Relaxed crystal structures

TlHf3N2 (P63/mmc), relaxed in r2SCAN:
{"group": "P6_3/mmc", "cell": {"a": 3.214, "c": 20.272}, "sites": [["Tl", "2b", 0, 0, 0.25], ["Hf", "2a", 0, 0, 0], ["Hf", "4f", "1/3", "2/3", 0.1278], ["N", "4f", "1/3", "2/3", 0.5632]]}
